Relaxed point defects in Y3LuS6 (P21/m)

Each is one defect in a periodic cell, named by the atoms that it adds and removes. Nearby atoms may have rearranged, and its site needn't be the most stable one. Unless it was free, the lattice is the bulk crystal's, which may come from another functional.

S in place of one Lu atom (Lu7S49Y24, charge +2, atomic moments summing to 0.7 μB), loosely relaxed in r2SCAN+rVV10:
80
Lattice="7.2573 -7.7058 -0.0032 7.2573 7.7058 -0.0032 0.0328 0 15.0679" pbc="T T T"
Y 5.336 -4.815 0.642
Y 12.595 -0.97 0.637
Y 5.298 -0.969 0.68
Y 5.298 2.89 0.678
S 8.151 -4.808 1.015
S 8.144 -0.984 0.974
S 8.142 2.903 0.972
S 8.153 6.728 1.013
S 3.684 -2.903 1.649
S 10.944 -2.88 1.644
S 3.67 0.962 1.642
S 10.946 0.96 1.597
Y 8.316 0.961 2.887
Y 8.266 -2.88 3.081
Y 1.019 0.962 3.079
Y 8.266 4.799 3.082
S 6.157 -4.799 3.307
S 13.416 -0.981 3.302
S 6.187 -0.892 3.357
S 6.186 2.814 3.355
S 9.761 -4.798 4.288
S 2.503 -0.984 4.289
S 9.736 -0.894 4.288
S 9.734 2.812 4.287
Y 4.638 -2.854 4.471
Y 11.906 0.962 4.452
Y 4.638 4.78 4.468
Y 4.584 0.961 4.576
S 7.346 -6.746 5.943
S 7.339 -2.818 5.974
S 7.34 4.738 5.972
S 7.249 0.963 6.294
S 4.553 -4.802 6.531
S 11.811 -0.983 6.526
S 4.457 -0.93 6.628
S 4.461 2.852 6.627
Lu 8.903 -4.775 6.872
Lu 1.645 -1.011 6.874
Lu 9.07 -0.987 6.89
Lu 9.07 2.909 6.89
Lu 5.505 -2.859 8.094
Lu 12.873 0.959 8.145
Lu 5.505 4.781 8.092
S 6.267 0.961 8.236
S 9.939 -2.849 8.533
S 10.056 0.96 8.507
S 9.94 4.769 8.535
S 2.474 0.959 8.555
S 7.166 -4.774 9.092
S 7.19 -0.788 9.058
S 7.19 2.712 9.059
S 7.169 6.696 9.093
Y 9.914 -4.799 10.595
Y 2.657 -0.991 10.597
Y 9.997 -0.942 10.642
Y 9.996 2.859 10.641
S 4.803 -2.867 10.732
S 4.757 0.956 10.658
S 4.803 4.786 10.73
S 12.074 0.96 10.771
S 8.362 -2.824 11.702
S 1.14 0.959 11.75
S 8.372 0.959 11.741
S 8.363 4.741 11.703
Y 6.295 -4.804 11.979
Y 13.553 -0.979 11.972
Y 6.213 -0.936 12.036
Y 6.214 2.856 12.033
S 3.593 -0.965 13.41
S 10.87 -0.976 13.401
S 3.593 2.886 13.406
S 10.872 2.896 13.401
S 6.401 -6.745 14.028
S 6.387 -2.887 14.035
S 6.386 4.808 14.032
S 6.375 0.96 14.061
Y 9.217 -2.9 14.387
Y 1.96 0.963 14.427
Y 9.241 0.961 14.368
Y 9.215 4.817 14.388

S in place of one Y atom (Lu8S49Y23, charge +1), loosely relaxed in r2SCAN+rVV10:
80
Lattice="7.2573 -7.7058 -0.0032 7.2573 7.7058 -0.0032 0.0328 0 15.0679" pbc="T T T"
Y 5.301 -4.834 0.623
Y 12.558 -0.959 0.62
Y 5.42 -0.998 0.657
Y 5.419 2.907 0.659
S 8.101 -4.819 1.02
S 8.103 6.734 1.019
S 8.171 -0.977 1.051
S 8.17 2.889 1.052
S 3.545 0.952 1.224
S 3.7 -2.855 1.615
S 10.957 -2.94 1.612
S 10.932 0.957 1.645
Y 0.952 0.956 3.006
Y 8.274 -2.938 3.101
Y 8.286 0.955 3.115
Y 8.273 4.847 3.106
S 6.132 -4.814 3.311
S 13.392 -0.98 3.306
S 6.113 -0.894 3.312
S 6.117 2.808 3.312
S 9.818 -4.9 4.248
S 9.782 -0.987 4.298
S 2.562 -0.894 4.252
S 9.782 2.897 4.298
Y 4.644 -2.887 4.492
Y 11.905 0.956 4.501
Y 4.645 4.799 4.491
Y 4.696 0.957 4.702
S 7.332 -6.749 5.944
S 7.35 -2.886 5.943
S 7.356 4.797 5.943
S 7.35 0.954 5.99
S 4.54 -0.994 6.615
S 11.796 -0.983 6.565
S 4.542 2.907 6.613
S 11.794 2.893 6.568
Lu 8.924 -4.82 6.859
Lu 1.666 -0.971 6.863
Lu 8.969 -0.973 6.904
Lu 8.969 2.882 6.903
Lu 12.849 0.954 8.15
Lu 5.599 -2.911 8.19
Lu 5.627 0.958 8.205
Lu 5.601 4.822 8.191
S 2.751 -2.898 8.499
S 10.008 -2.896 8.496
S 2.748 0.958 8.455
S 10.016 0.956 8.504
S 7.197 -4.833 9.114
S 7.214 -0.983 9.124
S 7.215 2.896 9.125
S 7.198 6.744 9.113
Y 9.849 -4.852 10.478
Y 2.594 -0.942 10.485
Y 9.929 -0.994 10.575
Y 9.927 2.906 10.578
S 4.753 -2.845 10.819
S 4.764 0.956 10.776
S 12.026 0.957 10.763
S 4.753 4.758 10.818
S 8.438 0.956 11.74
S 8.408 -2.951 11.775
S 1.188 0.959 11.82
S 8.406 4.865 11.777
Y 6.375 -0.957 11.887
Y 6.375 2.871 11.889
Y 6.282 -4.859 12.009
Y 13.538 -0.932 12.004
S 10.785 -1.061 13.432
S 10.784 2.973 13.432
S 3.563 -0.776 13.494
S 3.564 2.685 13.496
S 6.314 -2.842 13.998
S 6.431 0.955 14.019
S 13.505 0.956 14.009
S 6.311 4.754 14
S 2.616 0.954 14.29
Y 9.259 0.957 14.414
Y 9.116 -2.945 14.479
Y 9.116 4.856 14.481

S in place of one Y atom (Lu8S49Y23, charge +3), loosely relaxed in r2SCAN+rVV10:
80
Lattice="7.2573 -7.7058 -0.0032 7.2573 7.7058 -0.0032 0.0328 0 15.0679" pbc="T T T"
Y 5.279 -4.787 0.667
Y 5.437 -0.987 0.651
Y 12.54 -0.99 0.665
Y 5.439 2.911 0.652
S 8.061 -4.885 0.957
S 8.185 2.908 1.05
S 8.071 6.804 0.955
S 8.178 -0.989 1.05
S 3.556 0.961 1.241
S 10.936 -2.962 1.607
S 3.683 -2.82 1.62
S 10.946 0.963 1.648
Y 0.947 0.958 3.035
Y 8.273 -2.928 3.111
Y 8.279 0.957 3.129
Y 8.268 4.839 3.121
S 6.146 -4.797 3.319
S 13.401 -0.995 3.313
S 6.119 -0.893 3.311
S 6.118 2.816 3.307
S 9.814 -4.895 4.238
S 9.783 -0.989 4.294
S 2.557 -0.898 4.252
S 9.79 2.898 4.307
Y 4.645 -2.873 4.495
Y 11.908 0.955 4.5
Y 4.639 4.798 4.506
Y 4.701 0.963 4.698
S 7.324 -6.747 5.94
S 7.343 -2.887 5.939
S 7.335 4.798 5.942
S 7.344 0.95 5.985
S 4.565 -4.792 6.587
S 4.554 -0.983 6.623
S 11.795 -0.964 6.571
S 4.537 2.899 6.614
Lu 8.921 -4.817 6.862
Lu 1.654 -0.969 6.862
Lu 8.96 -0.974 6.898
Lu 8.942 2.892 6.9
Lu 12.866 0.961 8.147
Lu 5.613 -2.886 8.195
Lu 5.624 0.966 8.214
Lu 5.592 4.823 8.19
S 10.009 -2.901 8.486
S 2.723 0.948 8.467
S 10.006 0.966 8.484
S 9.987 4.815 8.481
S 7.207 -4.815 9.125
S 7.229 -0.964 9.135
S 7.215 2.902 9.134
S 7.2 6.742 9.135
Y 9.84 -4.843 10.496
Y 9.917 -0.984 10.537
Y 2.572 -0.936 10.498
Y 9.916 2.894 10.552
S 12.017 0.964 10.739
S 4.734 -2.813 10.805
S 4.741 0.966 10.779
S 4.734 4.745 10.815
S 8.442 0.96 11.743
S 8.434 -2.913 11.788
S 8.43 4.835 11.794
Y 6.276 -4.8 11.935
Y 13.531 -0.976 11.938
Y 6.37 -0.934 11.891
S 1.111 0.96 11.874
Y 6.368 2.864 11.893
S 10.823 -1.012 13.436
S 10.833 2.929 13.427
S 3.577 -0.766 13.501
S 3.574 2.683 13.502
S 13.377 0.971 13.939
S 6.314 -2.849 13.993
S 6.436 0.966 14.023
S 6.313 4.78 13.995
S 2.66 0.958 14.354
Y 9.243 0.961 14.433
Y 9.138 -2.953 14.487
Y 9.134 4.879 14.495

S in place of one Y atom (Lu8S49Y23, charge -1), loosely relaxed in r2SCAN+rVV10:
80
Lattice="7.2573 -7.7058 -0.0032 7.2573 7.7058 -0.0032 0.0328 0 15.0679" pbc="T T T"
Y 5.253 2.851 0.624
Y 5.353 -4.766 0.679
Y 12.579 -0.967 0.675
Y 5.302 -0.92 0.712
S 8.124 -4.766 1.029
S 8.16 -0.962 1.012
S 8.142 2.89 1.001
S 8.125 6.766 1.053
S 3.683 -2.869 1.636
S 10.956 -2.894 1.635
S 10.975 0.985 1.632
S 3.748 0.964 1.785
Y 1.091 0.998 2.985
Y 8.277 -2.905 3.058
Y 8.298 0.961 3.073
Y 8.281 4.822 3.08
S 6.162 -4.817 3.345
S 6.194 -0.992 3.335
S 13.433 -0.96 3.329
S 6.189 2.911 3.306
S 9.785 -4.793 4.323
S 2.525 -0.966 4.311
S 9.797 -0.963 4.294
S 9.791 2.889 4.299
Y 4.647 -2.891 4.506
Y 4.662 0.968 4.463
Y 11.931 0.962 4.501
Y 4.658 4.811 4.492
S 7.37 -6.734 5.98
S 7.369 -2.9 5.999
S 7.377 0.949 5.958
S 7.37 4.811 5.967
S 4.541 -0.968 6.576
S 11.806 -0.971 6.568
S 4.55 2.881 6.574
S 11.801 2.881 6.576
Lu 8.971 -4.822 6.928
Lu 1.696 -0.957 6.903
Lu 8.974 -0.975 6.908
Lu 8.952 2.877 6.905
Lu 5.628 -2.898 8.16
Lu 5.617 0.956 8.152
Lu 12.88 0.951 8.162
Lu 5.625 4.813 8.154
S 2.776 -2.909 8.497
S 10.035 -2.896 8.524
S 2.761 0.969 8.542
S 10.031 0.955 8.511
S 7.22 -0.967 9.111
S 7.206 2.878 9.099
S 7.226 6.736 9.101
S 7.203 -4.84 9.161
Y 2.671 -1.011 10.527
Y 9.94 -0.961 10.592
Y 9.906 2.873 10.572
Y 10.006 -4.771 10.65
S 4.775 -2.863 10.771
S 4.795 0.941 10.752
S 12.048 0.954 10.778
S 4.813 4.865 10.755
S 1.135 0.956 11.733
S 8.375 4.785 11.726
S 8.392 -2.896 11.76
S 8.401 0.966 11.76
Y 6.337 -0.939 11.945
Y 6.237 -4.784 11.993
Y 13.583 -0.974 12.042
Y 6.227 2.899 12.018
S 3.658 2.884 13.333
S 10.853 -0.978 13.443
S 3.468 -0.879 13.369
S 10.844 2.923 13.433
S 1.427 0.185 13.776
S 6.325 -2.818 14.022
S 6.387 0.934 14.037
S 13.603 0.997 14.013
S 6.383 4.818 14.061
Y 9.249 -3.006 14.398
Y 9.238 0.96 14.422
Y 9.146 4.901 14.391

S in place of one Y atom (Lu8S49Y23, charge -3), loosely relaxed in r2SCAN+rVV10:
80
Lattice="7.2573 -7.7058 -0.0032 7.2573 7.7058 -0.0032 0.0328 0 15.0679" pbc="T T T"
Y 5.321 -0.951 0.61
Y 5.293 2.885 0.578
Y 5.386 -4.8 0.667
Y 12.635 -0.955 0.675
S 8.169 -4.719 0.93
S 8.142 2.839 0.916
S 8.158 -0.93 0.958
S 8.17 6.658 0.952
S 3.707 -2.896 1.501
S 10.952 -2.87 1.524
S 3.789 0.973 1.547
S 10.975 0.974 1.585
Y 8.161 4.765 2.865
Y 8.315 -2.937 2.992
Y 8.325 0.959 3.05
S 6.218 -4.791 3.28
S 13.414 -1.045 3.307
S 6.181 -0.938 3.284
S 6.174 2.929 3.255
S 9.781 2.892 4.231
S 9.837 -4.597 4.301
S 9.789 -0.934 4.253
S 2.205 0.303 4.412
Y 4.86 -2.952 4.549
S 2.515 -1.732 4.482
Y 12.059 0.969 4.451
Y 4.708 1.056 4.477
Y 4.648 4.851 4.542
S 7.381 1.006 5.947
S 7.34 -2.867 6
S 7.208 4.832 6.061
S 7.111 -6.652 6.187
S 4.565 -0.895 6.561
S 11.72 -0.932 6.588
S 4.529 2.874 6.604
S 11.722 2.938 6.589
Lu 8.936 -4.836 6.817
Lu 1.584 -0.865 6.838
Lu 8.93 2.977 6.835
Lu 8.949 -0.934 6.857
Lu 5.585 0.982 8.15
Lu 5.558 -2.842 8.155
Lu 12.767 1.004 8.218
Lu 5.547 4.836 8.171
S 9.962 -2.894 8.472
S 2.701 -2.805 8.468
S 2.691 0.985 8.496
S 9.955 1.011 8.485
S 7.184 -0.937 9.104
S 7.17 2.916 9.122
S 7.128 -4.771 9.17
S 7.123 6.77 9.164
Y 9.834 -4.808 10.543
Y 2.582 -0.926 10.549
Y 9.864 -0.944 10.533
Y 9.854 2.925 10.522
S 4.711 -2.861 10.741
S 4.725 0.981 10.727
S 11.953 0.981 10.796
S 4.705 4.827 10.76
S 8.359 -2.855 11.714
S 8.37 0.983 11.707
S 8.353 4.832 11.712
S 1.097 0.987 11.789
Y 6.23 -0.942 11.935
Y 6.232 2.902 11.932
Y 6.235 -4.797 11.954
Y 13.492 -0.945 11.959
S 10.861 -0.955 13.369
S 3.57 -0.918 13.366
S 3.567 2.873 13.371
S 10.854 2.894 13.358
S 6.375 -6.737 14.04
S 6.367 -2.857 13.967
S 6.397 0.963 13.96
S 6.372 4.81 13.975
Y 9.242 0.959 14.347
Y 9.232 4.835 14.347
Y 9.209 -2.882 14.361
Y 1.929 0.973 14.54

S in place of one Y atom (Lu8S49Y23, charge +2, atomic moments summing to 0.7 μB), loosely relaxed in r2SCAN+rVV10:
80
Lattice="7.2573 -7.7058 -0.0032 7.2573 7.7058 -0.0032 0.0328 0 15.0679" pbc="T T T"
Y 5.283 -4.768 0.674
Y 5.44 -0.993 0.652
Y 12.539 -1.013 0.668
Y 5.44 2.913 0.653
S 8.077 -4.869 0.963
S 8.183 -0.979 1.05
S 8.078 6.791 0.962
S 8.185 2.902 1.052
S 3.563 0.959 1.239
S 10.936 -2.968 1.615
S 3.68 -2.815 1.62
S 10.955 0.962 1.637
Y 0.947 0.959 3.026
Y 8.267 -2.929 3.107
Y 8.282 0.958 3.127
Y 8.268 4.852 3.112
S 6.141 -4.801 3.318
S 13.396 -0.986 3.312
S 6.114 -0.889 3.31
S 6.119 2.814 3.308
S 9.812 -4.891 4.242
S 2.557 -0.894 4.248
S 9.783 -0.988 4.294
S 9.781 2.906 4.295
Y 4.647 -2.878 4.507
Y 11.904 0.961 4.511
Y 4.647 4.799 4.508
Y 4.698 0.962 4.707
S 7.328 -6.747 5.946
S 7.352 -2.884 5.944
S 7.352 4.803 5.945
S 7.348 0.962 5.987
S 4.534 -0.981 6.616
S 11.794 -0.978 6.569
S 4.532 2.905 6.614
S 11.792 2.902 6.569
Lu 8.924 -4.82 6.86
Lu 1.668 -0.965 6.863
Lu 8.964 -0.966 6.9
Lu 8.964 2.889 6.903
Lu 12.847 0.963 8.148
Lu 5.591 -2.898 8.186
Lu 5.621 0.962 8.209
Lu 5.592 4.817 8.188
S 2.741 -2.886 8.5
S 9.999 -2.897 8.493
S 2.726 0.961 8.472
S 10.017 0.961 8.5
S 7.193 -4.818 9.119
S 7.212 -0.975 9.126
S 7.212 2.897 9.127
S 7.188 6.741 9.12
Y 9.831 -4.851 10.485
Y 9.918 -0.98 10.544
Y 2.571 -0.932 10.491
Y 9.923 2.901 10.548
S 4.734 -2.813 10.813
S 4.745 0.961 10.78
S 12.026 0.962 10.764
S 4.734 4.741 10.814
S 8.441 0.962 11.744
S 8.427 -2.92 11.783
S 8.426 4.842 11.785
Y 6.276 -4.794 11.934
Y 13.536 -0.985 11.931
Y 6.373 -0.938 11.885
S 1.115 0.965 11.871
Y 6.372 2.865 11.885
S 10.828 -1.02 13.436
S 10.829 2.942 13.437
S 3.576 -0.768 13.501
S 3.575 2.687 13.502
S 6.323 -2.845 13.994
S 6.434 0.961 14.024
S 13.387 0.964 13.964
S 6.32 4.767 13.996
S 2.662 0.96 14.349
Y 9.247 0.961 14.423
Y 9.131 -2.944 14.483
Y 9.129 4.867 14.484

S in place of one Y atom (Lu8S49Y23, charge -2, atomic moments summing to 0.7 μB), loosely relaxed in r2SCAN+rVV10:
80
Lattice="7.2573 -7.7058 -0.0032 7.2573 7.7058 -0.0032 0.0328 0 15.0679" pbc="T T T"
Y 5.314 -0.948 0.626
Y 5.271 2.867 0.583
Y 5.383 -4.803 0.673
Y 12.625 -0.955 0.67
S 8.158 -4.721 0.948
S 8.128 2.825 0.917
S 8.159 6.644 0.943
S 8.15 -0.933 0.973
S 3.698 -2.892 1.533
S 10.95 -2.872 1.531
S 3.76 0.958 1.6
S 10.968 0.976 1.599
Y 8.122 4.738 2.839
Y 8.294 -2.924 3
Y 8.304 0.962 3.059
S 6.195 -4.765 3.291
S 13.414 -1.038 3.297
S 6.156 -0.926 3.299
S 6.152 2.915 3.263
S 9.768 2.926 4.237
S 9.834 -4.565 4.316
S 9.782 -0.922 4.258
S 2.056 0.389 4.34
S 2.418 -1.6 4.393
Y 12.021 0.968 4.396
Y 4.794 -2.935 4.522
Y 4.673 1.07 4.484
Y 4.649 4.867 4.527
S 7.362 1.002 5.946
S 7.328 -2.85 5.992
S 7.268 4.833 6.045
S 7.229 -6.671 6.085
S 4.509 -0.893 6.538
S 11.761 -0.922 6.571
S 4.544 2.887 6.598
S 11.78 2.896 6.56
Lu 8.967 -4.781 6.846
Lu 8.945 2.941 6.843
Lu 1.636 -0.904 6.943
Lu 8.953 -0.925 6.858
Lu 5.575 -2.852 8.144
Lu 5.589 0.982 8.153
Lu 12.795 0.984 8.205
Lu 5.57 4.836 8.161
S 9.982 -2.871 8.475
S 2.736 -2.845 8.475
S 2.71 0.999 8.508
S 9.98 1.002 8.488
S 7.15 -4.79 9.123
S 7.18 -0.941 9.091
S 7.184 2.911 9.111
S 7.158 6.767 9.146
Y 9.875 -0.95 10.544
Y 9.868 2.912 10.541
Y 9.855 -4.805 10.564
Y 2.612 -0.932 10.586
S 4.732 -2.874 10.74
S 4.737 0.976 10.735
S 11.984 0.971 10.772
S 4.727 4.825 10.754
S 8.358 -2.864 11.714
S 8.37 0.974 11.712
S 8.358 4.829 11.711
S 1.103 0.983 11.789
Y 6.234 -0.951 11.946
Y 6.24 2.896 11.943
Y 6.244 -4.801 11.965
Y 13.499 -0.955 11.976
S 10.858 -0.96 13.37
S 3.566 -0.925 13.382
S 3.565 2.865 13.382
S 10.859 2.883 13.363
S 6.362 -2.858 13.981
S 6.388 0.954 13.968
S 13.63 0.968 14.037
S 6.367 4.796 13.985
Y 9.226 4.819 14.347
Y 9.203 -2.891 14.372
Y 9.237 0.952 14.351
Y 1.915 0.971 14.552

Lu in place of one S atom (Lu9S47Y24, charge +1), relaxed in r2SCAN+rVV10:
80
Lattice="7.2573 -7.7058 -0.0032 7.2573 7.7058 -0.0032 0.0328 0 15.0679" pbc="T T T"
Y 5.355 -4.814 0.648
Y 5.358 -0.97 0.64
Y 12.612 -0.964 0.643
Y 5.353 2.888 0.639
S 8.166 -4.803 1.007
S 8.161 -0.964 1.028
S 8.16 2.879 1.024
S 8.165 6.726 1.002
S 3.724 -2.905 1.631
S 10.984 -2.879 1.631
S 3.689 0.954 1.614
S 10.966 0.962 1.609
Y 1.033 0.957 2.989
Y 8.235 -2.881 3.08
Y 8.218 0.959 3.088
Y 8.226 4.799 3.072
S 6.145 -0.96 3.316
S 6.144 2.876 3.31
S 6.193 -4.878 3.353
S 13.454 -0.908 3.351
S 9.777 -4.811 4.228
S 2.516 -0.978 4.233
S 9.742 -0.971 4.272
S 9.74 2.902 4.266
Y 4.61 -2.905 4.391
Y 11.762 0.963 4.352
Y 4.622 4.833 4.41
Y 4.6 0.967 4.454
S 7.32 -2.832 5.948
S 7.321 4.764 5.939
S 7.379 0.962 5.951
S 7.606 -6.731 6.445
S 11.796 -0.955 6.492
S 11.786 2.89 6.49
S 4.458 -0.841 6.593
S 4.493 2.797 6.573
Lu 9.063 -4.582 6.765
Lu 1.782 -1.187 6.767
Lu 8.959 -0.953 6.903
Lu 8.957 2.87 6.9
Lu 5.459 -2.787 8.097
Lu 5.743 0.976 8.138
Lu 12.469 0.971 8.104
Lu 5.474 4.739 8.098
S 10.013 -2.87 8.549
S 10.004 4.805 8.545
S 9.889 0.965 8.552
Lu 8.188 -6.717 9.082
S 6.97 -4.635 9.12
S 7.186 -1.002 9.086
S 7.189 2.932 9.089
S 7.038 6.559 9.116
Y 9.964 -0.967 10.625
Y 9.961 2.868 10.632
S 4.771 0.949 10.664
Y 2.906 3.029 10.739
S 4.827 -2.913 10.795
Y 2.876 -1.121 10.773
S 12.045 0.949 10.768
S 4.841 4.838 10.789
S 1.211 0.962 11.659
S 8.417 0.96 11.745
S 8.416 -2.892 11.757
S 8.413 4.799 11.764
Y 6.361 -0.942 11.94
Y 6.35 2.866 11.945
Y 6.305 -4.795 12.014
Y 13.569 -0.98 12.011
S 10.889 -0.958 13.437
S 10.89 2.878 13.434
S 3.621 -0.964 13.451
S 3.622 2.882 13.455
S 6.466 -6.739 14.015
S 6.414 -2.881 14.031
S 6.404 0.958 14.017
S 6.41 4.801 14.036
Y 9.237 -2.878 14.42
Y 2.005 0.958 14.438
Y 9.226 0.959 14.416
Y 9.231 4.791 14.421

Lu in place of one S atom (Lu9S47Y24, charge +3), loosely relaxed in r2SCAN+rVV10:
80
Lattice="7.2573 -7.7058 -0.0032 7.2573 7.7058 -0.0032 0.0328 0 15.0679" pbc="T T T"
Y 5.908 -1.096 0.42
Y 5.432 -4.906 0.588
Y 12.499 -0.988 0.641
Y 5.358 2.851 0.623
S 8.234 -4.871 1.083
S 8.413 -0.979 1.095
S 0.899 -0.872 1.092
S 8.161 2.91 1.079
S 3.83 -3 1.606
S 10.983 -2.97 1.644
S 10.993 1.008 1.637
Lu 3.308 -0.616 1.829
Y 8.278 -2.927 3.145
S 5.934 -0.84 3.145
Y 8.225 0.998 3.135
Y 8.091 4.765 3.236
Y 8.019 -6.632 3.287
S 6.097 -4.754 3.31
S 13.333 -0.967 3.316
S 6.068 2.882 3.308
S 9.793 -4.848 4.295
S 2.489 -0.902 4.25
S 9.725 -0.938 4.296
S 9.752 2.928 4.293
Y 11.828 0.98 4.504
Y 4.57 4.838 4.533
Y 4.658 -2.868 4.579
Y 4.687 1.07 4.712
S 7.31 -2.843 5.916
S 7.313 -6.714 5.981
S 7.314 0.982 5.957
S 7.334 4.844 5.95
S 4.491 -0.942 6.583
S 11.768 -0.936 6.559
S 11.772 2.912 6.564
S 4.524 2.96 6.629
Lu 8.916 -4.766 6.907
Lu 1.636 -0.935 6.94
Lu 8.936 -0.936 6.906
Lu 8.932 2.903 6.905
Lu 5.564 -2.866 8.187
Lu 5.596 0.995 8.215
Lu 12.813 0.989 8.156
Lu 5.587 4.857 8.182
S 2.735 -2.878 8.485
S 9.993 -2.855 8.493
S 2.75 1.011 8.47
S 9.991 0.995 8.49
S 7.167 -4.783 9.089
S 7.188 -0.947 9.093
S 7.187 2.921 9.127
S 7.197 6.774 9.088
Y 2.623 -0.942 10.44
Y 9.927 -4.79 10.529
Y 9.942 -0.943 10.533
Y 9.905 2.919 10.557
S 4.737 -2.816 10.811
S 4.745 0.936 10.818
S 12.015 0.964 10.751
S 4.773 4.811 10.77
S 8.457 -2.879 11.719
S 1.137 0.967 11.67
S 8.444 0.99 11.735
Y 6.296 -4.822 11.842
Y 6.404 -0.95 11.83
S 8.439 4.896 11.771
Y 13.536 -0.974 11.939
Y 6.315 2.902 11.931
S 10.875 -0.963 13.422
S 10.884 2.937 13.432
S 3.643 2.852 13.453
S 6.512 -3.017 13.928
S 3.628 -0.861 13.964
S 13.625 0.909 13.973
S 6.494 0.965 13.992
S 6.413 4.803 14.06
Y 1.826 1.064 14.255
Y 9.319 -2.918 14.407
Y 9.305 0.993 14.411
Y 9.202 4.781 14.418

Lu in place of one S atom (Lu9S47Y24, charge +5), relaxed in r2SCAN+rVV10:
80
Lattice="7.2573 -7.7058 -0.0032 7.2573 7.7058 -0.0032 0.0328 0 15.0679" pbc="T T T"
Y 5.338 -4.824 0.691
Y 5.352 -0.966 0.68
Y 12.597 -0.959 0.688
Y 5.351 2.889 0.679
S 8.178 -4.801 0.984
S 8.161 -0.941 1.008
S 8.161 2.863 1.007
S 8.178 6.724 0.984
S 3.716 -2.901 1.644
S 10.974 -2.882 1.64
S 3.681 0.961 1.607
S 10.945 0.961 1.647
Y 8.283 -2.863 3.038
Y 1.081 0.963 2.951
Y 8.282 4.784 3.037
Y 8.288 0.962 3.065
S 6.171 -0.94 3.308
S 6.169 2.867 3.307
S 6.239 -4.877 3.369
S 13.498 -0.903 3.365
S 9.791 -4.791 4.199
S 2.534 -0.992 4.198
S 9.797 -0.989 4.301
S 9.798 2.914 4.303
Y 4.677 -2.893 4.419
Y 4.602 0.964 4.442
Y 11.809 0.963 4.361
Y 4.677 4.821 4.419
S 7.301 -2.751 5.934
S 7.424 0.964 5.886
S 7.298 4.675 5.933
S 7.824 -6.745 6.512
S 4.628 -4.844 6.539
S 11.882 -0.936 6.533
S 4.457 -0.893 6.587
S 4.457 2.818 6.59
Lu 9.023 -4.456 6.674
Lu 1.765 -1.327 6.67
Lu 9.004 -0.918 6.892
Lu 9.002 2.847 6.895
Lu 5.862 0.962 7.973
Lu 5.514 -2.806 8.134
Lu 12.605 0.961 8.144
Lu 5.512 4.733 8.135
S 10.004 -2.84 8.544
S 9.946 0.964 8.531
S 10.003 4.772 8.545
Lu 1.256 0.958 9.056
S 7.189 -4.685 9.165
S 7.143 -0.954 9.177
S 7.144 2.88 9.174
S 7.178 6.612 9.169
S 3.822 0.961 9.711
Y 9.905 -0.896 10.611
Y 9.904 2.822 10.61
S 4.82 -2.943 10.782
S 12.031 0.964 10.769
S 4.817 4.864 10.783
Y 9.999 -4.503 10.913
Y 2.746 -1.28 10.92
S 1.124 0.961 11.703
S 8.344 -2.776 11.828
S 8.329 0.963 11.755
S 8.343 4.702 11.827
Y 6.301 -1.014 12.033
Y 6.299 2.94 12.033
Y 6.233 -4.83 12.093
Y 13.489 -0.952 12.087
S 3.656 -0.946 13.397
S 10.891 -0.946 13.427
S 3.653 2.868 13.395
S 10.89 2.87 13.427
S 6.338 0.961 13.987
S 6.433 -6.745 14.072
S 6.4 -2.888 14.077
S 6.399 4.809 14.076
Y 1.984 0.962 14.438
Y 9.229 0.962 14.398
Y 9.259 -2.854 14.463
Y 9.258 4.778 14.463

Lu in place of one S atom (Lu9S47Y24, charge +4, atomic moments summing to 0.4 μB), loosely relaxed in r2SCAN+rVV10:
80
Lattice="7.2573 -7.7058 -0.0032 7.2573 7.7058 -0.0032 0.0328 0 15.0679" pbc="T T T"
Y 5.949 -1.129 0.395
Y 5.421 -4.914 0.586
Y 12.495 -0.986 0.641
Y 5.384 2.877 0.602
S 8.257 -4.911 1.082
S 8.429 -1.001 1.105
S 0.9 -0.842 1.091
S 8.168 2.913 1.075
S 3.808 -3.016 1.633
S 10.99 -2.982 1.649
S 10.988 1.008 1.643
Lu 3.319 -0.628 1.812
Y 8.323 -2.94 3.137
S 5.885 -0.767 3.104
Y 8.23 1 3.131
Y 8.102 4.763 3.226
Y 7.973 -6.641 3.312
S 6.1 -4.732 3.302
S 13.326 -0.966 3.316
S 6.071 2.871 3.305
S 2.488 -0.862 4.237
S 9.801 -4.888 4.286
S 9.729 -0.943 4.299
S 9.75 2.931 4.302
Y 11.818 0.984 4.514
Y 4.591 4.842 4.55
Y 4.664 -2.874 4.587
Y 4.721 1.078 4.775
S 7.311 -2.837 5.893
S 7.33 4.845 5.937
S 7.293 -6.709 5.978
S 7.311 0.979 5.963
S 4.497 -0.951 6.589
S 11.766 -0.935 6.562
S 11.77 2.917 6.563
S 4.526 2.972 6.647
Lu 8.906 -4.762 6.905
Lu 1.627 -0.934 6.932
Lu 8.936 -0.938 6.907
Lu 8.926 2.907 6.908
Lu 5.563 -2.872 8.194
Lu 5.596 0.998 8.24
Lu 12.804 0.99 8.159
Lu 5.588 4.865 8.196
S 2.731 -2.879 8.477
S 9.989 -2.854 8.489
S 2.745 1.011 8.457
S 9.984 0.997 8.484
S 7.168 -4.786 9.084
S 7.189 -0.95 9.091
S 7.185 2.924 9.136
S 7.197 6.781 9.084
Y 2.608 -0.944 10.417
Y 9.923 -4.79 10.517
Y 9.936 -0.941 10.527
Y 9.898 2.919 10.552
S 12.007 0.964 10.748
S 4.729 -2.813 10.816
S 4.733 0.926 10.831
S 4.765 4.812 10.776
S 8.462 -2.883 11.718
S 1.129 0.965 11.654
S 8.438 0.992 11.738
Y 6.29 -4.83 11.827
Y 6.413 -0.956 11.804
S 8.441 4.902 11.777
Y 13.531 -0.974 11.934
Y 6.307 2.9 11.922
S 10.88 -0.965 13.421
S 10.881 2.944 13.438
S 3.65 2.833 13.462
S 6.528 -3.045 13.929
S 3.647 -0.822 14.045
S 13.606 0.912 13.964
S 6.504 0.955 14.012
S 6.42 4.813 14.065
Y 1.794 1.061 14.224
Y 9.342 -2.92 14.4
Y 9.312 0.986 14.409
Y 9.204 4.788 14.424
